Relaxed structures: P6222 NbSi2(10-10) on I-42d CuGaSe2(110)

4 cells of NbSi2(10-10) on 3 of CuGaSe2(110), with [0001] along [1-11]; the film is strained by +3.4% and +0.7% in the plane and −0.7% along its normal. The learned potential PET-MAD placed the film on the substrate, for up to three pairs of terminations. DFT then relaxed up to 6 Å on each side of the interface, with the rest of the substrate held and the rest of the film rigid, and the same atoms of each slab alone.

The interface (36 Cu, 36 Ga, 36 Nb, 72 Se and 72 Si atoms), relaxed in r2SCAN+rVV10:
252
Lattice="6.7912 0 0 0.2424 19.2926 0 0 0 48" pbc="T T F"
Se 3.39 2.473 6.685
Se 1.207 8.904 6.685
Se 5.816 15.335 6.685
Se 5.645 5.7 7.026
Se 3.462 12.131 7.026
Se 1.279 18.562 7.026
Ga 3.076 0.388 7.605
Cu 5.298 3.41 7.63
Ga 0.893 6.819 7.605
Cu 3.115 9.841 7.63
Ga 5.502 13.249 7.605
Cu 0.932 16.271 7.63
Cu 2.5 3.028 8.826
Cu 0.317 9.459 8.826
Cu 4.925 15.889 8.826
Ga 6.724 0.004 9.024
Se 0.097 2.422 9.039
Se 2.306 5.522 9.035
Ga 4.541 6.434 9.024
Se 4.706 8.853 9.039
Se 6.915 11.953 9.035
Ga 2.358 12.865 9.024
Se 2.523 15.284 9.039
Se 4.732 18.384 9.035
Se 3.437 2.401 10.97
Ga 5.724 3.226 10.995
Se 5.72 5.647 11.014
Cu 1.205 6.423 10.98
Se 1.254 8.832 10.97
Ga 3.541 9.657 10.995
Se 3.537 12.078 11.014
Cu 5.814 12.854 10.98
Se 5.863 15.263 10.97
Ga 1.358 16.087 10.995
Se 1.354 18.509 11.014
Cu 3.631 19.285 10.98
Cu 0 0 12.973
Se 6.813 2.399 12.989
Ga 2.304 3.215 12.973
Se 2.343 5.639 12.958
Cu 4.608 6.431 12.973
Se 4.63 8.83 12.989
Ga 0.121 9.646 12.973
Se 0.16 12.07 12.958
Cu 2.425 12.862 12.973
Se 2.447 15.261 12.989
Ga 4.729 16.077 12.973
Se 4.769 18.501 12.958
Se 5.721 5.615 14.936
Se 3.538 12.045 14.936
Se 1.355 18.476 14.936
Ga 3.396 0 14.951
Se 3.435 2.424 14.966
Cu 5.7 3.215 14.951
Ga 1.213 6.431 14.951
Se 1.252 8.855 14.966
Cu 3.517 9.646 14.951
Ga 5.821 12.862 14.951
Se 5.86 15.286 14.966
Cu 1.334 16.077 14.951
Ga 0 0 16.929
Se 0.039 2.424 16.914
Cu 2.304 3.215 16.929
Se 2.326 5.615 16.944
Ga 4.608 6.431 16.929
Se 4.647 8.855 16.914
Cu 0.121 9.646 16.929
Se 6.934 12.045 16.944
Ga 2.425 12.862 16.929
Se 2.465 15.286 16.914
Cu 4.729 16.077 16.929
Se 4.751 18.476 16.944
Cu 3.396 0 18.907
Se 3.417 2.399 18.892
Ga 5.7 3.215 18.907
Se 5.739 5.639 18.922
Cu 1.213 6.431 18.907
Se 1.234 8.83 18.892
Ga 3.517 9.646 18.907
Se 3.556 12.07 18.922
Cu 5.821 12.862 18.907
Se 5.842 15.261 18.892
Ga 1.334 16.077 18.907
Se 1.373 18.501 18.922
Cu 0 0 20.885
Se 6.813 2.399 20.9
Ga 2.304 3.215 20.885
Se 2.343 5.639 20.87
Cu 4.608 6.431 20.885
Se 4.63 8.83 20.9
Ga 0.121 9.646 20.885
Se 0.16 12.07 20.87
Cu 2.425 12.862 20.885
Se 2.447 15.261 20.9
Ga 4.729 16.077 20.885
Se 4.769 18.501 20.87
Se 5.721 5.615 22.847
Se 3.538 12.045 22.847
Se 1.355 18.476 22.847
Ga 3.396 0 22.863
Se 3.435 2.424 22.878
Cu 5.7 3.215 22.863
Ga 1.213 6.431 22.863
Se 1.252 8.855 22.878
Cu 3.517 9.646 22.863
Ga 5.821 12.862 22.863
Se 5.86 15.286 22.878
Cu 1.334 16.077 22.863
Se 4.672 8.851 24.748
Cu 6.877 9.719 24.749
Se 2.389 5.468 24.757
Ga 4.601 6.426 24.832
Se 0.193 12.078 24.838
Ga 2.475 12.934 24.801
Se 2.511 15.336 24.763
Ga 6.788 0.028 24.887
Se 0.049 2.45 24.866
Cu 4.791 16.095 24.91
Se 4.732 18.508 24.88
Cu 2.406 3.014 25.091
Cu 1.287 6.372 26.624
Se 1.216 8.762 26.572
Ga 3.408 9.661 26.618
Cu 3.295 0.287 26.672
Ga 1.306 16.059 26.741
Se 5.791 5.666 26.832
Se 3.662 12.086 26.762
Cu 5.98 12.949 26.82
Ga 5.636 3.194 26.889
Se 5.835 15.29 26.95
Se 1.352 18.478 26.941
Se 3.394 2.563 27.257
Cu 1.717 13.142 27.675
Se 0.393 2.179 28.541
Se 4.65 18.442 28.544
Se 4.612 8.834 28.562
Se 2.671 15.203 28.556
Se 2.362 5.662 28.661
Se 0.191 11.693 28.674
Ga 0.713 9.262 28.972
Ga 4.847 6.277 29.327
Ga 5.26 15.996 29.33
Cu 0.287 18.426 29.258
Cu 6.782 4.612 29.497
Nb 2.4 3.263 30.107
Nb 2.701 17.519 30.244
Nb 2.517 7.853 30.293
Nb 2.406 12.904 30.258
Si 4.723 4.215 30.795
Si 4.692 13.9 30.848
Si 0.184 2.027 30.906
Si 0.226 6.731 30.856
Si 0.391 16.501 30.859
Si 4.817 18.898 30.904
Si 4.602 9.253 31.027
Si 0.243 11.677 31.049
Si 2.366 0.758 31.26
Si 2.44 10.431 31.329
Si 2.437 5.506 31.498
Si 2.484 15.186 31.519
Nb 4.768 16.46 32.128
Nb 0.348 18.847 32.131
Nb 4.614 1.963 32.168
Nb 0.156 4.337 32.204
Nb 4.685 6.838 32.155
Nb 0.191 9.192 32.184
Nb 4.688 11.608 32.222
Nb 0.233 13.989 32.196
Si 2.406 3.163 32.944
Si 2.397 7.983 32.989
Si 2.485 12.818 33
Si 2.554 17.652 32.965
Si 0.283 16.499 33.55
Si 0.103 2.019 33.598
Si 4.65 4.318 33.553
Si 0.168 6.833 33.557
Si 4.709 9.134 33.627
Si 0.194 11.667 33.635
Si 4.733 13.957 33.567
Si 4.853 18.767 33.585
Nb 2.358 0.753 34.213
Nb 2.451 10.398 34.234
Nb 2.419 5.569 34.265
Nb 2.523 15.236 34.258
Si 4.623 2.009 34.86
Si 0.129 4.322 34.883
Si 4.684 6.831 34.878
Si 0.185 9.142 34.865
Si 4.716 11.656 34.889
Si 0.237 13.975 34.875
Si 4.808 16.482 34.868
Si 0.322 18.802 34.87
Si 2.376 3.156 35.562
Si 2.439 7.989 35.574
Si 2.484 12.819 35.583
Si 2.559 17.64 35.568
Nb 0.1 1.962 36.29
Nb 4.648 4.368 36.291
Nb 0.161 6.786 36.29
Nb 4.709 9.191 36.291
Nb 0.222 11.609 36.29
Nb 4.769 14.014 36.291
Nb 0.282 16.432 36.29
Nb 4.83 18.837 36.291
Si 2.345 0.758 37.065
Si 2.406 5.581 37.065
Si 2.466 10.405 37.065
Si 2.527 15.228 37.065
Si 4.6 1.9 37.668
Si 0.153 4.434 37.667
Si 4.661 6.724 37.668
Si 0.214 9.257 37.667
Si 4.721 11.547 37.668
Si 0.274 14.081 37.667
Si 4.782 16.37 37.668
Si 0.335 18.904 37.667
Nb 2.377 3.167 38.316
Nb 2.437 7.99 38.316
Nb 2.498 12.813 38.316
Nb 2.558 17.637 38.316
Si 0.044 1.913 38.911
Si 4.711 4.429 38.91
Si 0.104 6.736 38.911
Si 4.772 9.252 38.91
Si 0.165 11.559 38.911
Si 4.832 14.075 38.91
Si 0.225 16.382 38.911
Si 4.893 18.898 38.91
Si 2.344 0.756 39.736
Si 2.404 5.58 39.736
Si 2.465 10.403 39.736
Si 2.526 15.226 39.736
Nb 4.619 1.987 40.367
Nb 0.133 4.329 40.366
Nb 4.679 6.811 40.367
Nb 0.193 9.152 40.366
Nb 4.74 11.634 40.367
Nb 0.254 13.975 40.366
Nb 4.8 16.457 40.367
Nb 0.315 18.798 40.366
Si 2.377 3.161 41.048
Si 2.437 7.984 41.048
Si 2.498 12.807 41.048
Si 2.558 17.631 41.048
Si 0.337 1.816 41.384
Si 4.425 4.496 41.389
Si 0.397 6.639 41.384
Si 4.485 9.319 41.389
Si 0.458 11.462 41.384
Si 4.546 14.142 41.389
Si 0.519 16.285 41.384
Si 4.606 18.965 41.389

The strained slab of P6222 NbSi2(10-10) alone (36 Nb and 72 Si atoms), relaxed in r2SCAN+rVV10:
108
Lattice="6.7912 0 0 0.2424 19.2926 0 0 0 24" pbc="T T F"
Nb 2.413 3.169 6.494
Nb 2.473 7.992 6.494
Nb 2.533 12.816 6.494
Nb 2.595 17.639 6.493
Si 0.221 2.037 6.961
Si 4.608 4.298 6.955
Si 0.281 6.86 6.961
Si 4.667 9.122 6.957
Si 0.341 11.684 6.959
Si 4.728 13.945 6.956
Si 0.402 16.507 6.959
Si 4.79 18.767 6.954
Si 2.382 0.757 7.534
Si 2.442 5.58 7.534
Si 2.503 10.404 7.534
Si 2.563 15.227 7.534
Nb 4.654 1.948 8.252
Nb 0.169 4.389 8.251
Nb 4.714 6.772 8.252
Nb 0.23 9.212 8.251
Nb 4.775 11.595 8.252
Nb 0.29 14.035 8.251
Nb 4.836 16.418 8.252
Nb 0.351 18.858 8.251
Si 2.412 3.169 9.101
Si 2.472 7.992 9.101
Si 2.533 12.815 9.101
Si 2.594 17.638 9.101
Si 0.148 2.034 9.649
Si 4.675 4.304 9.648
Si 0.208 6.857 9.649
Si 4.736 9.128 9.649
Si 0.269 11.68 9.649
Si 4.796 13.951 9.648
Si 0.33 16.503 9.649
Si 4.856 18.774 9.648
Nb 2.381 0.757 10.354
Nb 2.442 5.58 10.354
Nb 2.502 10.403 10.354
Nb 2.563 15.226 10.354
Si 4.665 2.012 10.958
Si 0.158 4.323 10.958
Si 4.726 6.835 10.958
Si 0.219 9.147 10.958
Si 4.787 11.659 10.957
Si 0.279 13.97 10.958
Si 4.847 16.482 10.957
Si 0.34 18.793 10.958
Si 2.412 3.169 11.678
Si 2.473 7.992 11.678
Si 2.533 12.815 11.678
Si 2.594 17.638 11.678
Nb 0.138 1.965 12.383
Nb 4.686 4.371 12.385
Nb 0.198 6.788 12.383
Nb 4.746 9.194 12.385
Nb 0.259 11.611 12.383
Nb 4.807 14.017 12.385
Nb 0.32 16.435 12.383
Nb 4.868 18.84 12.385
Si 2.382 0.761 13.158
Si 2.443 5.584 13.158
Si 2.504 10.407 13.158
Si 2.564 15.23 13.158
Si 4.638 1.903 13.761
Si 0.19 4.437 13.76
Si 4.698 6.726 13.761
Si 0.251 9.26 13.76
Si 4.759 11.549 13.761
Si 0.312 14.083 13.76
Si 4.819 16.372 13.761
Si 0.372 18.906 13.76
Nb 2.414 3.17 14.41
Nb 2.475 7.993 14.41
Nb 2.535 12.816 14.41
Nb 2.596 17.639 14.41
Si 0.081 1.915 15.005
Si 4.748 4.432 15.003
Si 0.142 6.738 15.005
Si 4.809 9.255 15.003
Si 0.202 11.562 15.005
Si 4.87 14.078 15.003
Si 0.263 16.385 15.005
Si 4.93 18.901 15.003
Si 2.381 0.759 15.829
Si 2.442 5.582 15.829
Si 2.502 10.405 15.829
Si 2.563 15.229 15.829
Nb 4.656 1.99 16.46
Nb 0.17 4.332 16.46
Nb 4.717 6.813 16.46
Nb 0.231 9.155 16.46
Nb 4.777 11.636 16.46
Nb 0.291 13.978 16.46
Nb 4.838 16.46 16.46
Nb 0.352 18.801 16.46
Si 2.414 3.164 17.142
Si 2.475 7.987 17.142
Si 2.535 12.81 17.142
Si 2.596 17.633 17.142
Si 0.374 1.819 17.477
Si 4.462 4.498 17.482
Si 0.435 6.642 17.477
Si 4.522 9.322 17.482
Si 0.495 11.465 17.477
Si 4.583 14.145 17.482
Si 0.556 16.288 17.477
Si 4.644 18.968 17.482

The interface (36 Cu, 36 Ga, 36 Nb, 72 Se and 72 Si atoms), relaxed in r2SCAN+rVV10:
252
Lattice="6.7912 0 0 0.2424 19.2926 0 0 0 50.4" pbc="T T F"
Se 3.39 2.473 7.644
Se 1.207 8.904 7.644
Se 5.816 15.335 7.644
Se 5.645 5.7 7.986
Se 3.462 12.131 7.986
Se 1.279 18.562 7.986
Ga 3.076 0.388 8.564
Cu 5.298 3.41 8.589
Ga 0.893 6.819 8.564
Cu 3.115 9.841 8.589
Ga 5.502 13.249 8.564
Cu 0.932 16.271 8.589
Cu 2.5 3.028 9.786
Cu 0.317 9.459 9.786
Cu 4.925 15.889 9.786
Ga 6.724 0.004 9.983
Se 0.097 2.422 9.998
Se 2.306 5.522 9.994
Ga 4.541 6.434 9.983
Se 4.706 8.853 9.998
Se 6.915 11.953 9.994
Ga 2.358 12.865 9.983
Se 2.523 15.284 9.998
Se 4.732 18.384 9.994
Se 3.437 2.401 11.93
Cu 1.205 6.423 11.939
Se 1.254 8.832 11.93
Cu 5.814 12.854 11.939
Se 5.863 15.263 11.93
Cu 3.631 19.285 11.939
Ga 5.724 3.226 11.954
Se 5.72 5.647 11.974
Ga 3.541 9.657 11.954
Se 3.537 12.078 11.974
Ga 1.358 16.087 11.954
Se 1.354 18.509 11.974
Cu 0 0 13.932
Se 6.813 2.399 13.948
Ga 2.304 3.215 13.932
Se 2.343 5.639 13.917
Cu 4.608 6.431 13.932
Se 4.63 8.83 13.948
Ga 0.121 9.646 13.932
Se 0.16 12.07 13.917
Cu 2.425 12.862 13.932
Se 2.447 15.261 13.948
Ga 4.729 16.077 13.932
Se 4.769 18.501 13.917
Ga 3.396 0 15.91
Se 3.435 2.424 15.926
Cu 5.7 3.215 15.91
Se 5.721 5.615 15.895
Ga 1.213 6.431 15.91
Se 1.252 8.855 15.926
Cu 3.517 9.646 15.91
Se 3.538 12.045 15.895
Ga 5.821 12.862 15.91
Se 5.86 15.286 15.926
Cu 1.334 16.077 15.91
Se 1.355 18.476 15.895
Ga 0 0 17.888
Se 0.039 2.424 17.873
Cu 2.304 3.215 17.888
Se 2.326 5.615 17.904
Ga 4.608 6.431 17.888
Se 4.647 8.855 17.873
Cu 0.121 9.646 17.888
Se 6.934 12.045 17.904
Ga 2.425 12.862 17.888
Se 2.465 15.286 17.873
Cu 4.729 16.077 17.888
Se 4.751 18.476 17.904
Cu 3.396 0 19.866
Se 3.417 2.399 19.851
Ga 5.7 3.215 19.866
Se 5.739 5.639 19.881
Cu 1.213 6.431 19.866
Se 1.234 8.83 19.851
Ga 3.517 9.646 19.866
Se 3.556 12.07 19.881
Cu 5.821 12.862 19.866
Se 5.842 15.261 19.851
Ga 1.334 16.077 19.866
Se 1.373 18.501 19.881
Cu 0 0 21.844
Ga 2.304 3.215 21.844
Se 2.343 5.639 21.829
Cu 4.608 6.431 21.844
Ga 0.121 9.646 21.844
Se 0.16 12.07 21.829
Cu 2.425 12.862 21.844
Ga 4.729 16.077 21.844
Se 4.769 18.501 21.829
Se 6.813 2.399 21.859
Se 4.63 8.83 21.859
Se 2.447 15.261 21.859
Ga 3.396 0 23.822
Se 3.435 2.424 23.837
Cu 5.7 3.215 23.822
Se 5.721 5.615 23.807
Ga 1.213 6.431 23.822
Se 1.252 8.855 23.837
Cu 3.517 9.646 23.822
Se 3.538 12.045 23.807
Ga 5.821 12.862 23.822
Se 5.86 15.286 23.837
Cu 1.334 16.077 23.822
Se 1.355 18.476 23.807
Se 0.087 2.434 25.734
Se 2.458 15.256 25.747
Ga 0.035 0.029 25.784
Se 2.402 5.574 25.795
Ga 4.653 6.485 25.843
Se 4.62 8.904 25.803
Cu 6.904 9.598 25.816
Se 6.893 11.997 25.757
Ga 2.38 12.824 25.794
Cu 4.686 16.082 25.754
Se 4.806 18.458 25.774
Cu 2.371 3.168 25.892
Cu 5.534 12.953 27.452
Ga 5.609 3.216 27.642
Ga 1.225 16.052 27.638
Cu 3.507 0.083 27.667
Se 5.764 15.3 27.737
Se 1.488 18.472 27.73
Se 5.848 5.636 27.821
Cu 1.346 6.379 27.767
Se 1.216 8.777 27.753
Ga 3.427 9.7 27.787
Se 3.337 12.13 27.879
Se 3.412 2.402 27.965
Se 6.613 12.162 29.392
Cu 0.003 0.157 29.515
Se 0.256 2.53 29.453
Se 2.817 5.748 29.685
Se 4.617 8.795 29.686
Se 2.319 15.206 29.724
Se 4.733 18.218 29.708
Ga 0.175 9.712 29.779
Ga 5.161 15.636 30.131
Cu 5.604 5.969 30.3
Cu 1.92 12.899 30.321
Ga 3.452 2.369 30.627
Si 6.126 3.823 31.231
Si 1.164 5.513 31.225
Si 5.101 12.271 31.296
Si 1.379 0.664 31.362
Si 1.752 10.795 31.436
Si 1.004 16.25 31.393
Si 6.516 18.272 31.393
Si 0.112 7.683 31.461
Nb 3.712 4.689 31.997
Nb 3.942 9.668 32.087
Nb 3.81 14.345 32.056
Nb 3.991 19.251 32.083
Si 5.905 1.176 32.728
Si 1.506 3.491 32.654
Si 6.209 10.728 32.693
Si 1.609 13.105 32.687
Si 5.776 6.014 32.818
Si 1.784 8.454 32.824
Si 6.027 15.496 32.782
Si 1.883 17.947 32.791
Si 3.719 2.322 33.329
Si 3.743 7.167 33.3
Si 3.958 16.767 33.27
Si 3.766 11.978 33.377
Nb 1.473 5.954 33.947
Nb 1.42 1.125 33.993
Nb 5.988 3.559 33.952
Nb 6.035 8.368 33.981
Nb 6.098 13.165 33.962
Nb 1.635 15.572 33.956
Nb 6.18 17.976 33.99
Nb 1.582 10.762 34.07
Si 3.717 4.741 34.778
Si 3.822 9.562 34.837
Si 3.864 14.372 34.798
Si 3.934 19.205 34.791
Si 5.968 1.06 35.43
Si 1.447 3.599 35.412
Si 6.028 5.876 35.449
Si 1.525 8.403 35.442
Si 6.081 10.708 35.433
Si 1.568 13.23 35.433
Si 6.156 15.513 35.427
Si 1.645 18.066 35.452
Nb 3.708 2.33 36.071
Nb 3.777 7.144 36.067
Nb 3.838 11.973 36.103
Nb 3.892 16.79 36.054
Si 1.436 1.064 36.743
Si 5.997 3.585 36.743
Si 1.496 5.887 36.743
Si 6.058 8.408 36.743
Si 1.557 10.71 36.743
Si 6.118 13.231 36.743
Si 1.618 15.533 36.743
Si 6.179 18.054 36.743
Si 3.744 4.734 37.4
Si 3.804 9.557 37.4
Si 3.865 14.381 37.4
Si 3.926 19.204 37.4
Nb 5.954 1.114 38.132
Nb 1.471 3.534 38.132
Nb 6.015 5.937 38.132
Nb 1.532 8.358 38.132
Nb 6.076 10.761 38.132
Nb 1.593 13.181 38.132
Nb 6.136 15.584 38.132
Nb 1.653 18.004 38.132
Si 3.713 2.325 38.91
Si 3.773 7.149 38.91
Si 3.834 11.972 38.91
Si 3.894 16.795 38.91
Si 1.423 1.185 39.528
Si 6.006 3.463 39.532
Si 1.484 6.009 39.528
Si 6.067 8.286 39.532
Si 1.544 10.832 39.528
Si 6.127 13.11 39.532
Si 1.605 15.655 39.528
Si 6.188 17.933 39.532
Nb 3.744 4.734 40.139
Nb 3.805 9.557 40.139
Nb 3.865 14.381 40.139
Nb 3.926 19.204 40.139
Si 5.927 1.192 40.935
Si 1.5 3.456 40.934
Si 5.988 6.015 40.935
Si 1.56 8.279 40.934
Si 6.048 10.838 40.935
Si 1.621 13.102 40.934
Si 6.109 15.662 40.935
Si 1.682 17.925 40.934
Si 3.713 2.326 41.512
Si 3.774 7.149 41.512
Si 3.834 11.972 41.512
Si 3.895 16.795 41.512
Nb 1.463 1.051 42.138
Nb 5.965 3.598 42.14
Nb 1.524 5.874 42.138
Nb 6.026 8.421 42.14
Nb 1.585 10.697 42.138
Nb 6.086 13.244 42.14
Nb 1.645 15.52 42.138
Nb 6.147 18.067 42.14
Si 3.743 4.729 42.826
Si 3.803 9.552 42.826
Si 3.864 14.375 42.826
Si 3.925 19.198 42.826

The strained slab of P6222 NbSi2(10-10) alone (36 Nb and 72 Si atoms), relaxed in r2SCAN+rVV10:
108
Lattice="6.7912 0 0 0.2424 19.2926 0 0 0 25.6" pbc="T T F"
Si 1.36 0.495 6.969
Si 6.1 4.164 6.97
Si 1.421 5.318 6.969
Si 6.161 8.987 6.97
Si 1.481 10.141 6.969
Si 6.221 13.81 6.97
Si 1.542 14.964 6.969
Si 6.282 18.633 6.97
Nb 3.76 4.739 7.867
Nb 3.82 9.562 7.868
Nb 3.881 14.385 7.867
Nb 3.941 19.208 7.867
Si 5.909 1.153 8.531
Si 1.546 3.503 8.528
Si 5.97 5.976 8.531
Si 1.607 8.326 8.528
Si 6.03 10.8 8.531
Si 1.667 13.149 8.528
Si 6.091 15.623 8.531
Si 1.728 17.973 8.528
Si 3.728 2.328 8.994
Si 3.789 7.151 8.994
Si 3.849 11.974 8.994
Si 3.91 16.797 8.994
Nb 1.449 1.12 9.767
Nb 6.008 3.536 9.768
Nb 1.51 5.943 9.767
Nb 6.068 8.359 9.768
Nb 1.57 10.766 9.767
Nb 6.129 13.182 9.768
Nb 1.631 15.589 9.767
Nb 6.189 18.005 9.768
Si 3.759 4.74 10.55
Si 3.819 9.563 10.55
Si 3.88 14.386 10.55
Si 3.941 19.209 10.55
Si 5.977 1.061 11.2
Si 1.48 3.595 11.198
Si 6.037 5.884 11.2
Si 1.541 8.418 11.198
Si 6.098 10.707 11.2
Si 1.601 13.242 11.198
Si 6.159 15.53 11.2
Si 1.662 18.065 11.198
Nb 3.728 2.328 11.813
Nb 3.789 7.151 11.813
Nb 3.849 11.974 11.813
Nb 3.91 16.797 11.813
Si 1.449 1.068 12.501
Si 6.01 3.589 12.502
Si 1.51 5.891 12.501
Si 6.071 8.412 12.502
Si 1.57 10.714 12.501
Si 6.131 13.235 12.502
Si 1.631 15.537 12.501
Si 6.192 18.058 12.502
Si 3.757 4.738 13.159
Si 3.817 9.561 13.159
Si 3.878 14.384 13.159
Si 3.939 19.208 13.159
Nb 5.968 1.118 13.891
Nb 1.484 3.538 13.89
Nb 6.028 5.941 13.891
Nb 1.545 8.361 13.89
Nb 6.089 10.764 13.891
Nb 1.606 13.185 13.89
Nb 6.149 15.588 13.891
Nb 1.666 18.008 13.89
Si 3.726 2.329 14.668
Si 3.786 7.152 14.668
Si 3.847 11.976 14.668
Si 3.908 16.799 14.668
Si 1.436 1.189 15.287
Si 6.019 3.467 15.29
Si 1.497 6.013 15.287
Si 6.08 8.29 15.29
Si 1.557 10.836 15.287
Si 6.141 13.113 15.29
Si 1.618 15.659 15.287
Si 6.201 17.936 15.29
Nb 3.757 4.738 15.898
Nb 3.818 9.561 15.898
Nb 3.879 14.384 15.898
Nb 3.939 19.207 15.898
Si 5.94 1.196 16.693
Si 1.513 3.46 16.692
Si 6.001 6.019 16.693
Si 1.574 8.283 16.692
Si 6.061 10.842 16.693
Si 1.634 13.106 16.692
Si 6.122 15.665 16.693
Si 1.695 17.929 16.692
Si 3.726 2.33 17.271
Si 3.787 7.153 17.271
Si 3.847 11.976 17.271
Si 3.908 16.799 17.271
Nb 1.477 1.054 17.896
Nb 5.978 3.602 17.898
Nb 1.537 5.878 17.896
Nb 6.039 8.425 17.898
Nb 1.598 10.701 17.896
Nb 6.099 13.248 17.898
Nb 1.658 15.524 17.896
Nb 6.16 18.071 17.898
Si 3.756 4.733 18.585
Si 3.817 9.556 18.585
Si 3.877 14.379 18.585
Si 3.938 19.202 18.585
